Relaxed structures from a DFT study of interstitial H in amorphous In-Ga-Zn oxide (In:Ga:Zn = 3:1:2)

They can include metastable forms and reference structures, such as a clean host or a free molecule. Learned potentials proposed many of the starting structures, and made any amorphous part.

A periodic cell (Ga12HIn36O96Zn24, charge +1), relaxed in r2SCAN:
169
Lattice="12.8724 0 0 0 12.8724 0 0 0 12.8724" pbc="T T T"
O 8.304 9.363 0.045
O 0.694 3.052 0.154
O 8.854 5.112 0.218
In 2.541 11.946 0.234
O 4.598 2.23 0.275
Zn 8.102 11.326 0.417
In 1.702 7.642 0.468
In 11.563 11.949 0.472
O 3.787 10.413 0.588
Zn 2.362 2.075 0.669
Ga 11.838 2.562 0.905
O 11.857 4.946 1.04
Ga 7.123 5.3 1.096
In 5.788 0.8 1.183
Zn 8.454 2.42 1.195
O 7.503 7.075 1.368
Ga 11.849 8.715 1.353
O 12.15 0.757 1.489
Ga 4.902 7.439 1.479
Ga 0.842 4.566 1.574
O 10.392 7.604 1.565
In 4.637 3.903 1.657
Zn 10.099 4.939 1.753
O 3.125 7.309 1.831
O 7.055 3.681 1.923
O 2.301 0.495 1.989
O 10.169 2.866 1.971
O 2.572 3.703 1.971
In 7.539 9.033 2.049
O 11.45 10.398 2.033
O 7.305 11.048 2.08
O 5.419 5.782 2.233
O 7.545 1.096 2.298
O 0.626 8.623 2.254
Zn 4.568 10.562 2.298
O 5.525 8.802 2.576
O 12.704 3.048 2.69
O 5.05 12.418 2.725
O 4.976 2.328 3.062
H 1.349 11.488 3.084
O 1.097 5.678 3.16
In 0.526 1.063 3.25
O 9.191 5.406 3.346
Ga 10.973 2.863 3.635
In 9.803 7.328 3.645
In 2.116 7.939 3.556
In 7.151 12.372 3.635
In 3.663 0.84 3.656
O 3.301 9.899 3.671
In 6.946 2.691 3.761
O 8.669 9.016 3.804
O 0.855 11.725 3.886
Zn 2.379 3.991 4.062
In 12.295 9.852 4.056
Zn 5.645 5.822 4.216
O 11.657 7.753 4.402
O 11.639 1.359 4.585
O 2.092 1.969 4.587
O 9.022 2.638 4.668
O 4.094 4.691 4.742
In 5.027 8.932 4.696
O 8.931 11.858 4.688
In 12.726 5.831 4.818
O 3.608 7.339 4.851
O 6.401 10.675 4.883
O 11.279 4.194 4.96
O 6.814 0.983 5.14
O 6.836 4.341 5.129
O 6.383 7.388 5.074
Ga 8.214 10.226 5.085
Zn 10.626 12.631 5.121
O 1.065 9.019 5.165
In 8.975 4.711 5.339
In 2.39 10.751 5.363
O 3.559 12.592 5.496
O 11.58 11.047 5.716
O 1.663 5.033 5.789
O 9.304 6.773 5.785
Ga 8.26 1.584 6.088
Zn 5.189 3.805 6.113
Ga 3.248 5.999 6.055
Zn 5.242 11.694 6.193
O 4.171 10.012 6.368
In 11.168 2.599 6.495
O 9.887 0.916 6.667
In 2.741 1.379 6.692
In 7.603 7.497 6.713
O 12.65 6.547 6.827
O 8.459 9.624 6.818
O 4.698 2.166 6.875
Zn 10.821 7.174 6.878
Zn 10.29 10.356 7.129
O 0.451 0.928 7.292
O 9.511 3.933 7.257
O 4.485 5.309 7.325
In 0.696 8.487 7.256
O 1.496 10.66 7.301
O 2.61 7.396 7.484
Zn 0.955 5.136 7.651
Zn 4.194 8.637 7.681
O 11.434 8.907 7.652
O 7.572 2.131 7.757
O 12.418 3.7 7.757
In 12.731 11.855 7.832
O 6.195 11.998 7.827
O 2.258 3.019 7.966
O 6.158 8.359 8.005
O 7.409 5.775 8.069
In 5.745 1.152 8.329
O 10.761 11.782 8.423
Ga 0.629 2.344 8.473
Ga 7.707 3.892 8.492
O 3.317 0.343 8.568
Zn 9.576 0.718 8.586
Zn 5.658 6.425 8.576
In 7.125 10.287 8.587
O 10.232 6.543 8.672
In 3.751 4.263 9.023
In 10.798 4.464 9.018
In 2.866 11.229 9.016
O 10.7 2.192 9.19
O 5.96 3.686 9.398
O 1.825 5.296 9.429
O 3.528 9.269 9.386
O 0.47 8.238 9.47
In 2.44 7.325 9.721
In 10.99 8.278 9.673
O 8.838 9.669 9.692
O 0.884 11.463 9.747
Zn 8.593 6.341 9.755
O 8.503 12.717 9.889
O 8.839 4.331 9.955
O 4.381 6.307 9.998
O 0.471 2.089 10.271
O 5.391 1.093 10.384
Zn 3.347 1.223 10.411
O 6.104 10.26 10.528
In 10.063 11.389 10.464
O 12.162 4.676 10.618
Ga 11.501 1.829 10.782
O 3.342 3.221 10.794
O 11.342 9.872 10.955
O 3.638 11.545 11.019
Zn 5.551 12.104 11.021
Zn 0.728 0.022 11.061
O 7.481 7.149 11.056
In 0.528 9.724 11.088
O 11.675 0.043 11.205
In 1.29 4.002 11.163
Zn 7.539 9.122 11.152
O 10.367 6.984 11.274
In 5.688 3.015 11.421
Zn 5.664 6.434 11.475
In 4.243 9.526 11.519
Zn 8.149 0.63 11.57
O 2.304 8.538 11.572
Zn 9.135 3.716 11.752
O 2.255 0.799 11.99
O 7.717 2.377 12.205
O 10.727 2.617 12.228
In 12.008 6.056 12.164
O 9.61 12.113 12.506
O 6.661 12.535 12.544
O 5.809 4.827 12.603
O 5.086 7.911 12.588
O 12.628 8.114 12.629
O 0.619 11.222 12.639
O 1.282 5.643 12.729
In 9.001 7.319 12.768

A periodic cell (Ga12HIn36O96Zn24, charge +1), relaxed in HSE06:
169
Lattice="12.8724 0 0 0 12.8724 0 0 0 12.8724" pbc="T T T"
O 8.276 9.349 0.048
O 0.65 3.036 0.14
O 8.851 5.117 0.216
O 4.653 2.217 0.268
In 2.528 11.946 0.25
Zn 8.1 11.313 0.418
In 1.7 7.586 0.457
In 11.576 11.914 0.499
O 3.811 10.456 0.589
Zn 2.33 2.066 0.667
Ga 11.827 2.498 0.91
O 11.863 5.004 1.07
Ga 7.119 5.297 1.088
In 5.807 0.785 1.179
Zn 8.449 2.431 1.204
O 7.48 7.074 1.346
Ga 11.873 8.667 1.374
O 12.137 0.714 1.521
Ga 4.907 7.43 1.475
In 4.643 3.888 1.64
Ga 0.825 4.529 1.555
O 10.367 7.629 1.565
Zn 10.094 4.939 1.75
O 3.132 7.319 1.827
O 2.587 3.677 1.901
O 7.067 3.689 1.936
O 2.293 0.482 1.998
O 10.175 2.869 1.972
In 7.53 9.025 2.046
O 11.522 10.357 2.074
O 7.285 11.04 2.082
O 5.409 5.766 2.222
O 0.662 8.508 2.206
O 7.542 1.098 2.297
Zn 4.608 10.58 2.295
O 5.523 8.792 2.58
O 12.701 3.006 2.662
O 5.062 12.448 2.729
O 4.972 2.349 3.073
H 1.347 11.515 3.112
O 1.111 5.55 3.17
In 0.528 1.057 3.274
O 9.195 5.433 3.348
In 2.171 8.046 3.533
In 3.662 0.859 3.648
Ga 10.997 2.878 3.621
In 9.812 7.34 3.644
In 7.173 12.377 3.632
O 3.318 9.939 3.675
In 6.94 2.688 3.76
O 8.638 8.991 3.802
O 0.855 11.745 3.912
Zn 2.361 4.021 4.035
In 12.264 9.874 4.097
Zn 5.649 5.809 4.204
O 11.671 7.76 4.362
O 11.633 1.383 4.603
O 2.093 1.971 4.574
O 8.947 11.834 4.645
O 9.017 2.67 4.681
O 4.076 4.718 4.744
In 5.035 8.937 4.697
In 12.75 5.849 4.795
O 11.293 4.223 4.919
O 3.58 7.379 4.865
O 6.407 10.68 4.872
O 6.848 0.989 5.131
O 6.823 4.332 5.122
O 6.355 7.38 5.093
O 1.06 9.061 5.142
Ga 8.216 10.223 5.075
Zn 10.606 12.649 5.151
In 8.953 4.733 5.321
In 2.396 10.772 5.375
O 3.553 12.603 5.484
O 11.554 11.05 5.729
O 1.661 5.057 5.806
O 9.292 6.782 5.792
Ga 3.241 6.012 6.045
Ga 8.243 1.651 6.114
Zn 5.154 3.808 6.11
Zn 5.247 11.698 6.175
O 4.175 10.021 6.35
In 11.123 2.66 6.449
O 9.866 0.956 6.672
In 2.741 1.371 6.699
In 7.591 7.511 6.705
O 12.651 6.561 6.796
O 8.453 9.623 6.805
O 4.692 2.146 6.857
Zn 10.815 7.15 6.891
O 9.532 3.951 7.224
In 0.703 8.483 7.237
Zn 10.289 10.333 7.167
O 0.536 0.874 7.322
O 4.459 5.308 7.334
O 1.5 10.643 7.308
O 2.6 7.418 7.491
Zn 0.937 5.131 7.644
O 7.507 2.202 7.748
O 12.41 3.667 7.737
Zn 4.174 8.669 7.685
O 11.448 8.886 7.657
O 6.2 12 7.817
In 12.754 11.838 7.855
O 2.262 3.008 7.974
O 6.146 8.369 7.989
O 7.41 5.794 8.073
In 5.721 1.135 8.313
O 10.792 11.778 8.431
Ga 0.63 2.328 8.459
Ga 7.647 3.924 8.529
O 3.347 0.327 8.574
Zn 9.657 0.694 8.589
Zn 5.644 6.428 8.562
In 7.091 10.285 8.588
O 10.273 6.515 8.69
In 3.723 4.285 9.042
In 10.79 4.426 9.015
In 2.863 11.237 9.042
O 10.705 2.203 9.22
O 5.93 3.746 9.441
O 1.811 5.308 9.427
O 3.513 9.283 9.397
O 0.484 8.23 9.471
In 2.444 7.331 9.716
In 11.105 8.204 9.675
O 8.784 9.728 9.688
Zn 8.62 6.345 9.764
O 0.894 11.445 9.764
O 8.835 4.33 9.944
O 8.567 12.743 9.905
O 4.37 6.324 9.993
O 0.469 2.087 10.258
O 5.408 1.107 10.368
Zn 3.354 1.238 10.42
O 6.071 10.257 10.53
In 10.064 11.361 10.474
O 12.15 4.677 10.614
Ga 11.512 1.823 10.798
O 3.312 3.229 10.795
O 11.361 9.848 10.89
O 3.632 11.547 11.031
Zn 5.54 12.109 11.028
Zn 0.724 0.012 11.071
O 7.486 7.15 11.052
Zn 7.523 9.124 11.143
In 0.533 9.713 11.109
O 11.68 0.043 11.225
In 1.268 3.995 11.152
O 10.368 6.984 11.285
In 5.704 3.016 11.428
Zn 5.66 6.44 11.475
In 4.227 9.532 11.534
Zn 8.148 0.638 11.56
O 2.298 8.528 11.583
Zn 9.14 3.721 11.748
O 2.256 0.787 12
O 7.728 2.384 12.203
O 10.727 2.607 12.238
In 11.996 6.038 12.17
O 9.653 12.035 12.529
O 6.68 12.539 12.536
O 5.811 4.823 12.601
O 5.069 7.913 12.586
O 12.621 8.094 12.621
O 1.271 5.613 12.71
O 0.618 11.208 12.652
In 8.992 7.324 12.766

A periodic cell (Ga12HIn36O96Zn24, charge -1), relaxed in r2SCAN:
169
Lattice="12.8724 0 0 0 12.8724 0 0 0 12.8724" pbc="T T T"
O 0.777 3.087 0.081
O 8.382 9.5 0.061
O 8.845 5.107 0.243
O 4.55 2.493 0.262
In 2.516 12.006 0.274
O 9.6 12.685 0.315
In 1.722 7.697 0.427
O 3.564 10.308 0.521
Zn 8.131 11.42 0.533
In 11.623 11.975 0.502
Zn 2.489 2.147 0.627
Ga 11.934 2.637 0.869
In 6.274 1.496 0.988
Ga 7.063 5.293 1.013
O 11.818 4.776 1.08
O 7.507 7.125 1.312
Ga 11.862 8.704 1.323
O 12.301 0.822 1.429
Ga 4.964 7.513 1.378
Ga 0.914 4.598 1.559
O 10.397 7.614 1.553
O 3.182 7.349 1.747
Zn 9.954 4.664 1.771
O 2.353 0.548 1.92
O 6.846 3.667 1.868
O 11.467 10.398 1.948
O 2.563 3.737 1.998
In 4.607 3.932 2.044
Zn 9.635 0.808 2.087
O 10.353 2.708 2.142
O 5.451 5.879 2.144
In 7.623 9.066 2.086
O 0.649 8.658 2.2
Zn 4.41 10.486 2.201
O 7.75 1.092 2.442
O 7.792 11.068 2.354
O 5.576 8.876 2.496
O 5.019 12.238 2.624
O 0.13 3.049 2.742
O 5.169 2.064 2.928
O 1.056 5.821 3.082
H 10.425 12.671 3.129
In 0.613 0.862 3.274
O 9.143 5.375 3.339
In 2.119 7.866 3.489
In 3.743 0.72 3.551
In 9.813 7.296 3.635
O 3.289 9.762 3.645
In 6.867 12.397 3.603
In 7.101 2.71 3.736
Ga 11.39 2.959 3.651
O 8.701 9.008 3.908
In 12.418 9.975 3.95
O 0.841 11.741 4.023
Zn 2.322 3.874 4.087
Zn 5.564 5.878 4.174
O 4.238 4.366 4.265
O 11.665 7.781 4.344
O 2.196 1.886 4.557
In 5.006 8.914 4.64
O 11.766 1.471 4.718
O 3.683 7.152 4.726
In 12.718 5.931 4.76
Zn 10.59 12.629 4.845
O 8.97 2.538 4.874
O 11.276 4.295 4.948
O 6.335 10.634 4.867
O 6.382 7.399 5.028
O 6.816 4.379 5.07
O 1.081 8.935 5.12
Ga 8.165 10.328 5.061
O 8.634 12.123 5.069
O 6.578 1.036 5.158
In 2.338 10.778 5.237
In 8.921 4.679 5.335
O 3.607 12.576 5.477
O 11.447 11.019 5.61
O 1.72 5.042 5.687
O 9.31 6.728 5.785
Zn 5.137 3.746 5.888
Ga 8.215 1.132 5.998
Ga 3.114 6.183 6.156
Zn 5.206 11.633 6.198
O 4.108 9.972 6.308
In 10.913 2.602 6.436
In 2.684 1.321 6.629
In 7.597 7.517 6.666
O 9.889 0.832 6.774
O 12.68 6.492 6.813
O 8.399 9.613 6.778
Zn 10.819 7.066 6.904
Zn 10.243 10.271 7.022
O 4.538 2.404 7.099
O 4.42 5.284 7.13
In 0.654 8.492 7.205
O 1.475 10.609 7.233
O 0.553 0.784 7.279
O 9.408 3.967 7.32
O 2.606 7.479 7.446
Zn 0.886 4.948 7.563
O 11.397 8.833 7.625
In 12.671 11.773 7.63
O 12.26 3.602 7.725
Zn 4.244 8.695 7.706
O 7.593 1.952 7.81
O 2.017 2.998 7.806
O 6.227 11.988 7.785
O 7.409 5.784 8.026
O 6.154 8.354 7.983
In 5.683 1.112 8.304
O 10.771 11.657 8.309
Ga 0.461 2.22 8.413
Ga 7.713 3.839 8.45
O 3.38 0.336 8.492
Zn 5.62 6.253 8.496
Zn 9.262 0.924 8.638
In 7.092 10.246 8.564
In 3.712 3.988 8.697
O 10.24 6.475 8.704
In 2.813 11.262 8.968
In 10.748 4.397 9.114
O 10.585 2.192 9.285
O 5.922 3.77 9.263
O 1.884 5.24 9.291
O 0.462 8.212 9.427
O 3.495 9.331 9.352
Zn 8.54 6.303 9.726
In 2.44 7.278 9.673
In 11.052 8.187 9.68
O 8.824 9.71 9.653
O 0.836 11.445 9.691
O 4.401 6.454 9.915
O 8.759 4.296 10.006
O 8.636 12.749 10.11
O 0.36 2.005 10.228
In 10.151 11.348 10.254
Zn 3.385 1.097 10.447
O 5.386 1.131 10.371
O 6.122 10.339 10.535
O 3.319 3.168 10.596
O 12.222 4.704 10.598
Ga 11.408 1.756 10.833
O 7.576 7.276 11.025
In 0.527 9.718 11.05
O 11.317 9.831 10.951
O 3.679 11.644 10.975
Zn 0.682 12.863 11.022
In 1.314 3.967 11.058
Zn 5.638 12.188 11.132
Zn 7.584 9.245 11.189
O 11.566 12.82 11.239
In 5.554 3.187 11.316
Zn 5.719 6.598 11.348
O 10.414 6.942 11.308
In 4.211 9.597 11.446
O 2.296 8.513 11.488
Zn 8.312 0.695 11.79
Zn 8.939 3.616 11.882
O 2.203 0.813 11.958
O 7.453 2.378 12.142
In 12.001 5.983 12.238
O 10.709 2.633 12.258
O 5.964 4.994 12.367
O 5.15 8.045 12.507
O 12.629 8.1 12.597
O 0.617 11.249 12.566
O 1.258 5.673 12.75
O 6.708 12.605 12.691
In 9.014 7.328 12.758

A periodic cell (Ga12HIn36O96Zn24, charge -1), relaxed in HSE06:
169
Lattice="12.8724 0 0 0 12.8724 0 0 0 12.8724" pbc="T T T"
O 0.788 3.111 0.091
O 8.376 9.49 0.066
O 4.564 2.538 0.273
O 8.847 5.108 0.264
In 2.505 12.013 0.307
O 9.589 12.69 0.263
In 1.725 7.694 0.412
O 3.542 10.323 0.521
Zn 8.136 11.417 0.526
In 11.602 11.986 0.475
Zn 2.49 2.155 0.65
Ga 11.955 2.629 0.887
In 6.304 1.569 0.959
Ga 7.056 5.292 1.019
O 11.835 4.779 1.093
O 7.506 7.108 1.317
Ga 11.837 8.693 1.277
O 12.347 0.806 1.379
Ga 4.932 7.499 1.405
O 10.397 7.594 1.547
Ga 0.916 4.597 1.568
Zn 9.968 4.665 1.784
O 3.144 7.365 1.757
O 11.472 10.391 1.846
O 2.353 0.543 1.942
O 6.836 3.67 1.889
Zn 9.577 0.855 1.993
O 2.559 3.726 2.017
O 10.354 2.696 2.124
In 4.6 3.92 2.08
In 7.582 9.049 2.06
O 5.426 5.868 2.156
O 0.594 8.627 2.242
Zn 4.349 10.44 2.221
O 7.754 11.044 2.33
O 7.713 1.086 2.437
O 5.551 8.855 2.522
O 4.941 12.186 2.688
O 0.09 2.989 2.754
O 5.165 2.037 2.93
H 10.474 12.638 2.862
O 1.069 5.767 3.119
In 0.613 0.838 3.262
O 9.182 5.356 3.373
In 2.098 7.828 3.513
In 6.807 12.367 3.543
In 3.727 0.722 3.573
In 9.816 7.285 3.643
Ga 11.343 2.876 3.67
O 3.259 9.727 3.681
In 7.081 2.693 3.753
O 8.647 8.951 3.861
In 12.456 9.892 3.858
O 0.81 11.726 4.044
Zn 2.327 3.876 4.108
Zn 5.556 5.872 4.19
O 4.254 4.338 4.275
O 11.674 7.634 4.362
Zn 10.656 12.479 4.515
O 2.187 1.874 4.574
O 11.696 1.365 4.714
O 3.664 7.138 4.735
In 5.001 8.913 4.661
O 9.003 2.497 4.81
In 12.706 5.836 4.782
O 6.378 10.632 4.867
O 8.684 12.14 4.901
O 11.283 4.202 4.97
Ga 8.229 10.323 5.003
O 6.832 4.344 5.079
O 6.333 7.386 5.08
O 1.072 8.924 5.126
O 6.613 0.997 5.157
O 11.135 10.755 5.195
In 2.32 10.769 5.256
In 8.925 4.662 5.352
O 3.587 12.575 5.497
O 1.733 5.031 5.713
Ga 8.333 0.959 5.774
O 9.279 6.72 5.805
Zn 5.143 3.754 5.921
Ga 3.11 6.189 6.18
Zn 5.217 11.62 6.173
O 4.112 9.968 6.309
In 10.854 2.542 6.462
In 2.68 1.316 6.639
In 7.591 7.563 6.671
O 8.451 9.652 6.728
O 12.692 6.458 6.824
O 9.743 0.863 6.908
Zn 10.827 7.052 6.88
Zn 10.36 10.229 6.902
O 4.524 2.406 7.129
O 4.392 5.266 7.152
In 0.672 8.466 7.19
O 0.582 0.775 7.326
O 9.411 3.972 7.315
O 1.488 10.599 7.262
O 2.623 7.496 7.458
Zn 0.875 4.935 7.583
O 11.45 8.796 7.607
O 12.235 3.562 7.718
Zn 4.293 8.7 7.737
O 2.001 2.995 7.805
O 6.212 12.009 7.779
In 12.835 11.799 7.915
O 7.464 2.132 8.046
O 7.418 5.832 8.045
O 6.209 8.452 7.967
O 10.891 11.588 8.201
In 5.664 1.1 8.308
Ga 0.454 2.229 8.426
O 3.388 0.346 8.508
Ga 7.674 3.932 8.512
In 7.113 10.292 8.543
Zn 5.604 6.109 8.574
Zn 9.056 1.155 8.713
In 3.669 3.95 8.699
O 10.281 6.486 8.717
In 2.921 11.277 9.001
In 10.743 4.405 9.101
O 10.552 2.243 9.33
O 5.821 4.021 9.349
O 1.911 5.252 9.305
O 0.505 8.227 9.433
O 3.524 9.364 9.369
O 8.81 9.782 9.633
Zn 8.575 6.362 9.728
In 2.46 7.302 9.674
In 11.154 8.156 9.668
O 0.962 11.472 9.775
O 4.433 6.651 9.94
O 8.768 4.361 10.024
In 10.168 11.374 10.125
O 8.657 12.767 10.095
O 0.35 2.009 10.237
O 5.382 1.191 10.375
Zn 3.398 1.115 10.486
O 6.13 10.368 10.544
O 3.277 3.176 10.613
O 12.231 4.726 10.589
Ga 11.399 1.76 10.839
O 11.364 9.867 10.829
O 7.608 7.312 11.041
O 3.721 11.667 11.001
Zn 0.687 0.023 11.097
In 1.302 3.982 11.067
In 0.55 9.728 11.077
Zn 5.653 12.221 11.149
Zn 7.614 9.285 11.168
O 11.568 12.816 11.191
In 5.53 3.245 11.328
O 10.451 6.982 11.334
Zn 5.743 6.656 11.38
O 2.307 8.534 11.497
In 4.234 9.61 11.46
Zn 8.295 0.698 11.77
Zn 8.954 3.637 11.881
O 2.228 0.816 12
O 7.453 2.408 12.116
In 11.998 5.969 12.248
O 10.73 2.638 12.272
O 5.965 5.031 12.378
O 5.141 8.074 12.557
O 12.654 8.111 12.584
O 0.618 11.271 12.567
O 6.711 12.648 12.711
O 1.248 5.685 12.764
In 9.009 7.325 12.762

A periodic cell (Ga12In36O96Zn24), relaxed in r2SCAN:
168
Lattice="12.8724 0 0 0 12.8724 0 0 0 12.8724" pbc="T T T"
O 0.778 3.061 0.137
O 8.849 5.127 0.241
O 4.513 2.456 0.336
O 9.682 12.519 0.291
Zn 8.103 11.459 0.374
In 2.499 12 0.376
In 1.71 7.657 0.458
O 3.735 10.432 0.545
In 11.658 11.926 0.608
Zn 2.485 2.145 0.689
Ga 11.969 2.643 0.954
Ga 7.07 5.345 1.037
In 6.018 1.223 1.121
O 11.839 4.79 1.105
Zn 9.416 1.248 1.284
O 7.552 7.147 1.313
Ga 4.959 7.551 1.409
Ga 11.897 8.697 1.399
O 12.21 0.797 1.563
Ga 0.918 4.609 1.608
O 10.437 7.593 1.559
Zn 9.978 4.763 1.773
O 3.188 7.362 1.77
O 6.837 3.747 1.885
O 2.355 0.554 2.003
In 7.629 9.094 2.012
O 10.285 2.779 2.126
O 2.564 3.742 2.052
In 4.623 3.996 2.082
O 11.486 10.376 2.095
O 7.506 11.09 2.12
O 5.468 5.945 2.2
O 0.707 8.651 2.195
Zn 4.615 10.619 2.222
O 7.771 1.154 2.311
O 5.595 8.898 2.524
O 5.148 12.453 2.56
O 0.049 3.031 2.768
O 5.167 2.172 3.039
O 1.073 5.823 3.112
In 0.606 0.884 3.342
O 9.199 5.41 3.381
In 2.179 7.967 3.505
In 3.769 0.786 3.619
In 9.841 7.336 3.637
O 3.371 9.897 3.639
In 7.107 12.435 3.594
In 7.18 2.77 3.663
Ga 11.276 2.937 3.667
O 8.691 9.01 3.819
Zn 2.338 3.924 4.131
In 12.408 10.008 4.071
O 0.822 11.773 4.104
Zn 5.608 5.927 4.207
O 4.225 4.473 4.323
O 11.687 7.833 4.376
O 2.174 1.927 4.61
In 5.056 8.975 4.65
O 11.665 1.407 4.69
O 8.921 11.941 4.689
In 12.745 5.955 4.783
O 3.696 7.245 4.763
O 9.022 2.683 4.859
O 6.421 10.711 4.852
O 11.33 4.283 4.971
Ga 8.243 10.285 5.037
O 6.757 1.048 5.12
O 6.835 4.391 5.083
O 6.402 7.445 5.085
O 1.122 8.986 5.145
Zn 10.617 12.669 5.187
In 2.377 10.826 5.261
In 8.921 4.776 5.387
O 3.646 12.631 5.504
O 1.733 5.071 5.737
O 9.325 6.812 5.818
O 11.526 11.054 5.822
Zn 5.145 3.79 5.903
Ga 8.16 1.568 6.149
Ga 3.147 6.208 6.157
Zn 5.27 11.675 6.172
O 4.161 10.023 6.323
In 10.97 2.677 6.457
O 9.808 0.917 6.73
In 2.673 1.365 6.673
In 7.609 7.563 6.724
O 12.696 6.531 6.831
O 8.426 9.668 6.789
Zn 10.845 7.112 6.934
O 4.534 2.429 7.088
O 4.434 5.318 7.171
In 0.691 8.516 7.234
Zn 10.232 10.308 7.195
O 0.504 0.818 7.326
O 9.436 3.978 7.335
O 1.509 10.639 7.266
O 2.623 7.495 7.467
Zn 0.902 4.98 7.602
Zn 4.252 8.732 7.715
O 11.428 8.878 7.688
In 12.682 11.774 7.723
O 7.48 2.128 7.818
O 12.282 3.623 7.791
O 6.234 12.04 7.788
O 2.03 3.013 7.89
O 6.171 8.397 8.027
O 7.407 5.806 8.061
In 5.632 1.132 8.307
O 10.742 11.782 8.443
O 3.378 0.366 8.539
Ga 0.47 2.235 8.493
Ga 7.653 3.905 8.533
Zn 5.617 6.324 8.521
Zn 9.562 0.684 8.623
In 7.107 10.32 8.589
O 10.266 6.484 8.717
In 3.719 4.054 8.768
In 2.807 11.26 8.97
In 10.736 4.392 9.147
O 10.592 2.163 9.345
O 5.877 3.825 9.373
O 1.866 5.256 9.353
O 3.483 9.317 9.373
O 0.479 8.224 9.466
Zn 8.581 6.332 9.75
In 2.448 7.298 9.7
In 11.089 8.19 9.714
O 8.834 9.741 9.663
O 0.83 11.447 9.729
O 4.389 6.445 9.946
O 8.76 4.313 10.04
O 8.539 12.684 9.99
O 0.361 2.006 10.305
O 5.466 1.11 10.393
In 10.104 11.365 10.44
Zn 3.386 1.116 10.489
O 6.091 10.311 10.524
O 3.32 3.164 10.657
O 12.178 4.642 10.676
Ga 11.396 1.749 10.917
O 7.569 7.261 11.034
O 11.326 9.836 10.987
O 3.598 11.615 10.954
In 1.303 3.967 11.113
In 0.532 9.723 11.1
Zn 5.479 12.097 11.123
Zn 0.697 12.865 11.069
Zn 7.63 0.844 11.223
Zn 7.556 9.217 11.167
O 10.423 6.933 11.302
O 11.592 12.815 11.286
In 5.495 3.252 11.431
Zn 5.709 6.614 11.372
O 2.296 8.526 11.546
In 4.191 9.58 11.476
Zn 8.903 3.616 11.908
O 2.225 0.789 12.02
O 7.388 2.428 12.165
In 11.999 5.992 12.265
O 10.648 2.54 12.387
O 5.879 5.05 12.461
O 5.178 8.072 12.538
O 12.621 8.099 12.633
O 0.628 11.225 12.649
O 6.627 12.601 12.587
O 1.264 5.646 12.764
In 9.042 7.352 12.751
O 8.437 9.504 12.869
